Relaxed crystal structures

Pr2NCl3 (Ibam), relaxed in PBE:
{"group": "Ibam", "cell": {"a": 13.738, "b": 6.935, "c": 6.236}, "sites": [["Pr", "8j", 0.0929, 0.1758, 0], ["N", "4a", 0, 0, 0.25], ["Cl", "4b", 0.5, 0, 0.25], ["Cl", "8j", 0.2036, 0.8269, 0]]}

Y2NCl3 (C2/c), relaxed in PBE:
{"group": "C2/c", "cell": {"a": 13.496, "b": 6.721, "c": 6.127, "beta": 105.65}, "sites": [["Y", "8f", 0.091, 0.1693, 0.0442], ["N", "4e", 0, 0.0135, 0.25], ["Cl", "4e", 0, 0.5094, 0.25], ["Cl", "8f", 0.2219, 0.8644, 0.2444]]}

Lu2NCl3 (C2/c), relaxed in PBE:
{"group": "C2/c", "cell": {"a": 12.636, "b": 7.844, "c": 5.917, "beta": 106.67}, "sites": [["Lu", "8f", 0.1005, 0.1302, 0.0288], ["N", "4e", 0, 0.0373, 0.25], ["Cl", "4e", 0, 0.6253, 0.25], ["Cl", "8f", 0.2466, 0.8834, 0.2579]]}

SiNCl (Pca21), relaxed in PBE:
{"group": "Pca2_1", "cell": {"a": 5.541, "b": 8.76, "c": 4.913}, "sites": [["Si", "4a", 0.4032, 0.0757, 0.2815], ["N", "4a", 0.372, 0.0335, 0.6256], ["Cl", "4a", 0.4863, 0.3014, 0.2265]]}

Si2N2ICl (Pc), relaxed in PBE:
{"group": "Pc", "cell": {"a": 4.939, "b": 9.548, "c": 5.589, "beta": 89.99}, "sites": [["Si", "2a", 0.2815, 0.0706, 0.403], ["Si", "2a", 0.7818, 0.0671, 0.0987], ["N", "2a", 0.6249, 0.0298, 0.372], ["N", "2a", 0.125, 0.0283, 0.1299], ["I", "2a", 0.2255, 0.3195, 0.5], ["Cl", "2a", 0.7273, 0.2737, 0.0143]]}
